Relaxed point defects in NdAsO4 (P21/c)

Each is one defect in a periodic cell, named by the atoms that it adds and removes. Nearby atoms may have rearranged, and its site needn't be the most stable one. Unless it was free, the lattice is the bulk crystal's, which may come from another functional.

Eu in place of one Nd atom (As12EuNd11O48, atomic moments summing to 5.7 μB), loosely relaxed in r2SCAN:
72
Lattice="-6.6911 7.1266 0.0119 -1.789 -7.1266 -6.6937 -4.9021 -7.1266 6.7056" pbc="T T T"
O -8.289 -1.097 -5.957
As -7.371 -2.397 -5.364
O -4.155 -7.134 -4.977
Eu -1.897 -6.057 -4.795
As -5.341 -5.963 -4.66
O -4.445 -4.656 -4.053
O -6.301 -2.05 -4.103
O -6.478 -6.368 -3.462
O -6.494 0.764 -3.452
O -8.681 -0.755 -3.221
O -4.052 -9.575 -2.624
O -8.874 -5.074 -2.57
O -2.174 -5.087 -2.603
O -4.048 -2.447 -2.619
As -9.816 -1.153 -2.019
As -3.128 -1.15 -2.021
Nd -6.551 -8.208 -1.872
Nd -6.547 -1.087 -1.866
O -4.291 -7.094 -1.697
O -4.298 0.036 -1.701
O -6.637 -10.657 -1.633
O -6.64 -3.537 -1.629
O -6.639 3.598 -1.643
Nd -4.387 -4.641 -1.47
Nd -4.38 2.485 -1.46
Nd -11.078 -4.651 -1.449
As -7.807 -4.724 -1.308
As -7.802 2.406 -1.326
O -8.751 -8.638 -0.75
O -8.748 -1.517 -0.762
O -2.058 -1.502 -0.763
O -6.884 -6.02 -0.711
O -6.881 1.114 -0.714
O -8.944 -11.445 -0.113
O -8.944 -4.332 -0.106
O -2.253 -4.32 -0.145
O -11.138 -2.812 0.141
O -4.446 -2.805 0.13
O -4.452 4.331 0.124
O -6.509 -8.259 0.741
O -6.501 -1.112 0.732
O -11.346 -5.616 0.804
O -4.633 -5.619 0.769
O -4.627 1.515 0.777
As -5.584 -9.557 1.334
As -5.58 -2.409 1.332
Nd -9.005 -9.617 1.484
Nd -9.002 -2.485 1.479
Nd -2.31 -2.47 1.462
O -6.749 3.539 1.648
O -6.747 -10.751 1.652
O -9.095 -7.158 1.724
O -6.747 -3.595 1.656
O -9.084 -0.034 1.711
Nd -6.83 -6.048 1.892
Nd -6.825 1.079 1.892
As -3.559 -5.974 2.023
As -10.26 -5.971 2.051
O -9.335 -4.677 2.645
O -11.204 -2.062 2.6
O -4.507 -2.049 2.586
O -9.329 2.453 2.628
O -4.692 -6.368 3.227
O -6.895 -7.887 3.483
O -6.892 -0.757 3.484
O -7.078 -5.078 4.13
O -8.949 -2.449 4.082
As -8.027 -1.153 4.683
Nd -11.45 -1.073 4.839
O -9.195 0.031 5.012
As -6.01 -4.721 5.391
O -5.082 -6.011 5.988

Eu in place of one Nd atom (As12EuNd11O48, charge -2, atomic moments summing to 7.2 μB), loosely relaxed in r2SCAN:
72
Lattice="-6.6911 7.1266 0.0119 -1.789 -7.1266 -6.6937 -4.9021 -7.1266 6.7056" pbc="T T T"
O -8.316 -1.18 -6.013
As -7.369 -2.427 -5.366
O -4.253 -7.199 -4.975
Eu -1.947 -6.053 -4.831
As -5.377 -5.982 -4.655
O -6.288 -2.042 -4.115
O -4.514 -4.655 -4.036
O -6.535 -6.377 -3.462
O -6.424 0.768 -3.394
O -8.681 -0.865 -3.22
O -4.111 -9.578 -2.569
O -8.913 -5.082 -2.569
O -4.054 -2.453 -2.628
O -2.214 -5.094 -2.539
As -9.825 -1.162 -1.999
As -3.122 -1.164 -2.015
Nd -6.526 -8.214 -1.87
Nd -6.568 -1.074 -1.876
O -4.305 -7.077 -1.722
O -4.289 0.025 -1.676
O -6.64 -10.647 -1.621
O -6.629 -3.522 -1.64
O -6.621 3.591 -1.621
Nd -4.368 -4.642 -1.466
Nd -4.385 2.462 -1.461
Nd -11.095 -4.659 -1.411
As -7.804 -4.721 -1.33
As -7.811 2.406 -1.296
O -2.043 -1.529 -0.76
O -8.725 -8.65 -0.734
O -6.885 -6.019 -0.709
O -8.752 -1.474 -0.716
O -6.883 1.109 -0.682
O -8.942 -11.485 -0.112
O -8.936 -4.312 -0.121
O -2.241 -4.324 -0.08
O -4.424 -2.796 0.132
O -4.423 4.295 0.137
O -11.124 -2.816 0.174
O -6.446 -8.192 0.715
O -6.498 -1.116 0.727
O -11.27 -5.646 0.774
O -4.643 -5.615 0.753
O -4.662 1.506 0.775
As -5.572 -2.415 1.333
As -5.574 -9.514 1.356
Nd -9.005 -9.645 1.491
Nd -9.002 -2.496 1.486
Nd -2.279 -2.469 1.494
O -6.748 -3.608 1.642
O -6.771 -10.666 1.68
O -9.058 -7.185 1.748
O -9.075 -0.041 1.744
O -6.737 3.496 1.682
Nd -6.831 -6.05 1.89
Nd -6.84 1.064 1.897
As -3.562 -5.964 2.02
As -10.243 -5.992 2.06
O -9.299 -4.688 2.64
O -4.497 -2.08 2.601
O -11.165 -2.047 2.621
O -9.343 2.463 2.663
O -4.715 -6.372 3.208
O -6.879 -7.895 3.488
O -6.881 -0.79 3.487
O -7.09 -5.07 4.119
O -8.939 -2.477 4.09
As -8.017 -1.176 4.697
Nd -11.446 -1.08 4.843
O -9.198 0.013 5.004
As -6.005 -4.733 5.38
O -5.044 -6.023 5.914

Eu in place of one Nd atom (As12EuNd11O48, charge +2, atomic moments summing to 4 μB), relaxed in r2SCAN:
72
Lattice="-6.6911 7.1266 0.0119 -1.789 -7.1266 -6.6937 -4.9021 -7.1266 6.7056" pbc="T T T"
O -8.254 -1.077 -5.953
As -7.369 -2.394 -5.351
O -4.139 -7.131 -4.982
Eu -1.927 -6.044 -4.808
As -5.34 -5.969 -4.662
O -4.453 -4.651 -4.065
O -6.3 -2.035 -4.083
O -6.478 -6.369 -3.468
O -6.491 0.741 -3.471
O -8.682 -0.731 -3.228
O -4.039 -9.572 -2.639
O -8.864 -5.067 -2.577
O -2.167 -5.136 -2.62
O -4.017 -2.461 -2.611
As -9.825 -1.138 -2.027
As -3.125 -1.145 -2.014
Nd -6.547 -8.208 -1.865
Nd -6.552 -1.085 -1.844
O -6.633 -10.665 -1.65
O -4.303 -7.09 -1.701
O -4.305 0.033 -1.702
O -6.642 3.595 -1.673
O -6.639 -3.531 -1.623
Nd -11.07 -4.638 -1.476
Nd -4.404 -4.646 -1.472
Nd -4.382 2.496 -1.46
As -7.806 -4.719 -1.303
As -7.799 2.404 -1.342
O -8.757 -1.513 -0.773
O -8.753 -8.664 -0.748
O -6.887 -6.022 -0.715
O -2.06 -1.487 -0.741
O -6.878 1.121 -0.721
O -2.262 -4.295 -0.186
O -8.938 -11.427 -0.111
O -8.947 -4.331 -0.105
O -11.14 -2.814 0.134
O -4.459 -2.811 0.134
O -4.44 4.301 0.161
O -6.52 -8.269 0.745
O -6.528 -1.128 0.748
O -11.348 -5.567 0.809
O -4.63 -5.616 0.768
O -4.615 1.487 0.759
As -5.587 -9.565 1.327
As -5.589 -2.416 1.34
Nd -8.984 -9.602 1.493
Nd -8.99 -2.475 1.479
Nd -2.32 -2.487 1.473
O -6.742 -10.768 1.652
O -9.091 -7.145 1.691
O -6.749 -3.604 1.682
O -9.082 -0.038 1.709
O -6.753 3.55 1.657
Nd -6.825 -6.055 1.879
Nd -6.836 1.081 1.888
As -10.25 -5.965 2.044
As -3.556 -5.98 2.023
O -11.211 -2.052 2.594
O -4.513 -2.032 2.587
O -9.32 2.448 2.615
O -9.351 -4.664 2.657
O -4.684 -6.378 3.231
O -6.89 -7.871 3.497
O -6.892 -0.733 3.508
O -7.075 -5.101 4.138
O -8.968 -2.426 4.095
As -8.035 -1.139 4.696
Nd -11.43 -1.074 4.847
O -9.192 0.048 5.048
As -6.008 -4.715 5.397
O -5.099 -6.016 6.014

Eu in place of one Nd atom (As12EuNd11O48, charge -1, atomic moments summing to 6.6 μB), loosely relaxed in r2SCAN:
72
Lattice="-6.6911 7.1266 0.0119 -1.789 -7.1266 -6.6937 -4.9021 -7.1266 6.7056" pbc="T T T"
O -8.331 -1.181 -6.015
As -7.374 -2.419 -5.376
O -4.253 -7.186 -4.985
Eu -1.947 -6.037 -4.837
As -5.38 -5.977 -4.664
O -6.307 -2.01 -4.128
O -4.524 -4.65 -4.042
O -6.529 -6.383 -3.472
O -6.403 0.803 -3.383
O -8.676 -0.808 -3.208
O -4.073 -9.579 -2.589
O -8.894 -5.087 -2.565
O -2.204 -5.051 -2.551
O -4.058 -2.443 -2.633
As -9.817 -1.156 -2.008
As -3.125 -1.159 -2.027
Nd -6.538 -8.204 -1.875
Nd -6.566 -1.063 -1.886
O -4.296 -7.089 -1.705
O -6.64 -3.526 -1.664
O -4.279 0.026 -1.674
O -6.642 -10.637 -1.618
O -6.625 3.588 -1.613
Nd -4.366 -4.637 -1.474
Nd -4.383 2.461 -1.471
Nd -11.094 -4.659 -1.415
As -7.806 -4.711 -1.329
As -7.81 2.412 -1.297
O -2.056 -1.535 -0.778
O -8.744 -8.639 -0.745
O -6.884 -6.004 -0.724
O -8.759 -1.495 -0.731
O -6.902 1.105 -0.694
O -8.936 -11.48 -0.111
O -8.928 -4.302 -0.124
O -2.231 -4.317 -0.081
O -4.434 -2.79 0.117
O -4.432 4.291 0.135
O -11.128 -2.812 0.164
O -6.433 -8.175 0.71
O -6.493 -1.109 0.73
O -11.26 -5.646 0.774
O -4.628 -5.589 0.758
O -4.66 1.512 0.768
As -5.578 -9.505 1.34
As -5.569 -2.407 1.321
Nd -9.017 -9.637 1.488
Nd -9.003 -2.488 1.482
Nd -2.282 -2.459 1.482
O -6.741 -3.592 1.631
O -6.774 -10.646 1.665
O -9.063 -7.181 1.747
O -9.092 -0.024 1.713
O -6.73 3.51 1.692
Nd -6.841 -6.034 1.887
Nd -6.843 1.077 1.888
As -3.566 -5.959 2.019
As -10.235 -5.984 2.059
O -9.277 -4.685 2.616
O -4.51 -2.076 2.593
O -11.182 -2.047 2.61
O -9.345 2.459 2.654
O -4.713 -6.377 3.197
O -6.889 -7.881 3.483
O -6.9 -0.781 3.477
O -7.077 -5.056 4.116
O -8.944 -2.472 4.093
As -8.026 -1.171 4.687
Nd -11.455 -1.08 4.838
O -9.198 0.013 4.997
As -6.003 -4.723 5.381
O -5.035 -6.01 5.9

Eu in place of one Nd atom (As12EuNd11O48, charge +1, atomic moments summing to 4.9 μB), loosely relaxed in r2SCAN:
72
Lattice="-6.6911 7.1266 0.0119 -1.789 -7.1266 -6.6937 -4.9021 -7.1266 6.7056" pbc="T T T"
O -8.282 -1.097 -5.952
As -7.372 -2.402 -5.359
O -4.133 -7.126 -4.97
Eu -1.916 -6.047 -4.786
As -5.342 -5.967 -4.661
O -4.458 -4.65 -4.056
O -6.302 -2.041 -4.095
O -6.48 -6.373 -3.47
O -6.488 0.755 -3.457
O -8.685 -0.753 -3.23
O -4.051 -9.576 -2.631
O -8.869 -5.074 -2.573
O -2.168 -5.129 -2.614
O -4.033 -2.461 -2.612
As -3.13 -1.151 -2.02
As -9.826 -1.147 -2.024
Nd -6.553 -8.214 -1.869
Nd -6.559 -1.092 -1.851
O -4.302 -7.093 -1.708
O -4.307 0.033 -1.711
O -6.642 3.59 -1.655
O -6.633 -10.669 -1.635
O -6.644 -3.535 -1.624
Nd -4.41 -4.654 -1.461
Nd -11.073 -4.647 -1.466
Nd -4.373 2.499 -1.46
As -7.808 -4.727 -1.305
As -7.8 2.397 -1.336
O -8.75 -8.644 -0.751
O -8.758 -1.515 -0.769
O -6.875 -6.019 -0.714
O -2.066 -1.484 -0.746
O -6.886 1.109 -0.712
O -2.262 -4.304 -0.176
O -8.942 -11.44 -0.107
O -8.948 -4.34 -0.104
O -11.138 -2.82 0.138
O -4.453 -2.811 0.132
O -4.443 4.32 0.143
O -6.522 -8.278 0.744
O -6.517 -1.129 0.738
O -11.339 -5.614 0.807
O -4.631 -5.634 0.774
O -4.612 1.481 0.756
As -5.584 -9.569 1.332
As -5.583 -2.417 1.339
Nd -8.988 -9.605 1.48
Nd -8.997 -2.48 1.481
Nd -2.314 -2.487 1.475
O -6.74 -10.775 1.646
O -6.746 3.53 1.646
O -9.084 -7.157 1.719
O -6.747 -3.606 1.668
O -9.081 -0.04 1.718
Nd -6.817 -6.057 1.888
Nd -6.83 1.069 1.891
As -10.245 -5.972 2.05
As -3.557 -5.981 2.029
O -11.209 -2.063 2.596
O -4.508 -2.046 2.588
O -9.318 2.448 2.616
O -9.339 -4.672 2.655
O -4.681 -6.364 3.245
O -6.89 -7.887 3.492
O -6.89 -0.755 3.491
O -7.072 -5.098 4.14
O -8.959 -2.44 4.087
As -8.029 -1.15 4.688
Nd -11.433 -1.079 4.839
O -9.191 0.037 5.025
As -6.008 -4.723 5.403
O -5.096 -6.022 6.019

Eu in place of one Nd atom (As12EuNd11O48, charge +1, atomic moments summing to 5 μB), loosely relaxed in HSE06:
72
Lattice="-6.6911 7.1266 0.0119 -1.789 -7.1266 -6.6937 -4.9021 -7.1266 6.7056" pbc="T T T"
O -6.166 -2.854 -6.395
O -8.267 -1.086 -5.998
As -7.385 -2.359 -5.351
O -4.142 -7.105 -4.949
Eu -1.928 -6.082 -4.863
As -5.352 -5.956 -4.657
O -6.321 -1.778 -4.083
O -4.535 -4.605 -4.044
O -6.473 0.368 -3.673
O -6.497 -6.408 -3.491
O -8.679 -0.718 -3.156
O -4.02 -9.592 -2.642
O -2.076 -5.053 -2.648
O -4.011 -2.463 -2.633
O -8.859 -5.092 -2.533
As -9.841 -1.153 -2.009
As -3.153 -1.136 -2.023
Nd -6.59 -8.199 -1.878
O -4.322 -7.102 -1.709
Nd -6.614 -1.083 -1.715
O -4.337 0.034 -1.726
O -6.62 -10.663 -1.633
O -6.652 -3.525 -1.627
O -6.586 3.627 -1.569
Nd -11.047 -4.627 -1.471
Nd -4.358 -4.619 -1.473
Nd -4.329 2.489 -1.416
As -7.797 -4.726 -1.278
As -7.777 2.451 -1.326
O -8.767 -8.632 -0.761
O -6.864 -6.014 -0.7
O -8.802 -1.523 -0.724
O -2.096 -1.471 -0.75
O -6.888 1.128 -0.746
O -2.255 -4.269 -0.185
O -8.925 -11.42 -0.127
O -8.939 -4.343 -0.078
O -4.479 -2.835 0.149
O -11.124 -2.854 0.159
O -6.531 -8.313 0.739
O -11.344 -5.635 0.764
O -4.583 -5.646 0.754
O -6.498 -1.116 0.768
O -4.627 1.474 0.765
As -5.582 -9.591 1.323
Nd -8.896 -9.611 1.447
As -5.604 -2.435 1.353
Nd -9.058 -2.512 1.5
Nd -2.368 -2.488 1.461
O -6.739 -10.791 1.626
O -8.986 -7.121 1.622
O -6.779 -3.612 1.656
O -9.05 -0.057 1.733
O -6.719 3.594 1.76
Nd -6.729 -6.078 1.888
As -10.214 -6.029 1.938
Nd -6.799 1.068 1.936
As -3.518 -5.994 2.014
O -11.234 -2.067 2.598
O -4.521 -2.078 2.593
O -9.301 2.44 2.604
O -9.555 -4.706 2.74
O -4.666 -6.38 3.202
O -6.906 -7.855 3.5
O -6.901 -0.749 3.498
O -7.077 -5.068 4.115
O -8.951 -2.462 4.115
As -8.047 -1.147 4.681
Nd -11.499 -1.048 4.807
O -9.215 0.032 4.998
As -6.005 -4.711 5.37
O -5.125 -6.024 5.973

Eu in place of one Nd atom (As12EuNd11O48, atomic moments summing to 5.8 μB), loosely relaxed in HSE06:
72
Lattice="-6.6911 7.1266 0.0119 -1.789 -7.1266 -6.6937 -4.9021 -7.1266 6.7056" pbc="T T T"
O -8.264 -1.097 -5.958
As -7.383 -2.416 -5.363
O -4.144 -7.14 -4.966
Eu -1.863 -6.076 -4.782
As -5.332 -5.976 -4.662
O -4.479 -4.65 -4.052
O -6.318 -2.064 -4.103
O -6.484 -6.404 -3.491
O -6.492 0.731 -3.48
O -8.678 -0.73 -3.19
O -4.023 -9.579 -2.629
O -8.855 -5.06 -2.574
O -2.155 -5.068 -2.605
O -4.026 -2.451 -2.618
As -9.829 -1.143 -2.014
As -3.14 -1.139 -2.021
Nd -6.577 -8.193 -1.874
Nd -6.585 -1.063 -1.877
O -4.308 -7.092 -1.708
O -4.314 0.038 -1.715
O -6.62 -10.654 -1.621
O -6.618 -3.531 -1.615
O -6.62 3.595 -1.625
Nd -4.345 -4.627 -1.46
Nd -4.346 2.508 -1.454
Nd -11.047 -4.623 -1.443
As -7.791 -4.709 -1.313
As -7.795 2.418 -1.322
O -8.764 -1.505 -0.757
O -2.081 -1.487 -0.756
O -8.767 -8.623 -0.748
O -6.909 -6.022 -0.713
O -6.911 1.11 -0.71
O -2.26 -4.284 -0.169
O -8.949 -11.417 -0.138
O -8.944 -4.301 -0.137
O -11.131 -2.846 0.168
O -4.444 -2.834 0.158
O -4.443 4.304 0.154
O -6.481 -8.253 0.736
O -6.478 -1.109 0.734
O -11.318 -5.632 0.798
O -4.621 -5.63 0.766
O -4.607 1.498 0.768
As -5.592 -9.566 1.331
As -5.593 -2.422 1.335
Nd -9.029 -9.63 1.475
Nd -9.043 -2.501 1.472
Nd -2.341 -2.501 1.458
O -6.761 -10.752 1.633
O -6.767 -3.597 1.642
O -6.769 3.534 1.635
O -9.073 -7.162 1.737
O -9.069 -0.034 1.726
Nd -6.793 -6.072 1.9
Nd -6.793 1.069 1.894
As -3.552 -5.983 2.021
As -10.242 -5.984 2.05
O -9.356 -4.671 2.644
O -11.224 -2.077 2.605
O -4.526 -2.062 2.59
O -9.358 2.453 2.636
O -4.694 -6.402 3.203
O -6.891 -7.855 3.509
O -6.891 -0.722 3.513
O -7.061 -5.067 4.124
O -8.924 -2.449 4.078
As -8.042 -1.14 4.688
Nd -11.486 -1.065 4.827
O -9.215 0.037 5
As -6.003 -4.706 5.388
O -5.11 -6.013 5.985

Eu in place of one Nd atom (As12EuNd11O48, charge -1, atomic moments summing to 6.7 μB), loosely relaxed in HSE06:
72
Lattice="-6.6911 7.1266 0.0119 -1.789 -7.1266 -6.6937 -4.9021 -7.1266 6.7056" pbc="T T T"
O -8.319 -1.217 -6.049
As -7.385 -2.448 -5.384
O -4.277 -7.21 -4.976
Eu -1.934 -6.04 -4.846
As -5.389 -5.996 -4.666
O -6.335 -2.026 -4.131
O -4.556 -4.663 -4.04
O -6.547 -6.412 -3.496
O -6.376 0.768 -3.398
O -8.671 -0.802 -3.167
O -4.053 -9.586 -2.581
O -8.88 -5.076 -2.568
O -4.035 -2.444 -2.64
O -2.198 -5.02 -2.525
As -9.828 -1.154 -1.995
As -3.132 -1.148 -2.032
Nd -6.574 -8.18 -1.883
Nd -6.603 -1.047 -1.89
O -4.31 -7.09 -1.718
O -6.624 -3.521 -1.652
O -4.288 0.029 -1.687
O -6.623 -10.623 -1.605
O -6.604 3.58 -1.599
Nd -4.332 -4.616 -1.459
Nd -4.343 2.471 -1.468
Nd -11.058 -4.648 -1.409
As -7.798 -4.694 -1.333
As -7.803 2.428 -1.28
O -2.074 -1.526 -0.779
O -8.765 -8.631 -0.734
O -6.91 -5.999 -0.725
O -8.784 -1.483 -0.71
O -6.936 1.1 -0.684
O -8.93 -4.26 -0.153
O -8.924 -11.463 -0.136
O -2.229 -4.278 -0.085
O -4.432 -2.814 0.144
O -11.129 -2.846 0.195
O -4.425 4.246 0.158
O -6.378 -8.141 0.693
O -4.604 -5.593 0.749
O -6.47 -1.104 0.733
O -11.201 -5.664 0.757
O -4.652 1.498 0.76
As -5.584 -9.489 1.338
As -5.577 -2.413 1.325
Nd -9.058 -9.652 1.486
Nd -9.03 -2.506 1.48
Nd -2.321 -2.477 1.482
O -6.754 -3.591 1.615
O -6.806 -10.591 1.652
O -9.076 -0.022 1.727
O -6.746 3.494 1.679
O -9.03 -7.19 1.762
Nd -6.804 -6.043 1.888
Nd -6.818 1.055 1.899
As -3.558 -5.968 2.018
As -10.206 -6.001 2.058
O -9.284 -4.685 2.614
O -11.199 -2.057 2.615
O -4.532 -2.089 2.604
O -9.375 2.46 2.663
O -4.718 -6.411 3.164
O -6.885 -7.848 3.503
O -6.903 -0.753 3.508
O -7.056 -5.036 4.1
O -8.918 -2.48 4.096
As -8.038 -1.164 4.694
Nd -11.491 -1.065 4.826
O -9.219 0.006 4.986
As -5.988 -4.703 5.361
O -5.044 -6.005 5.864
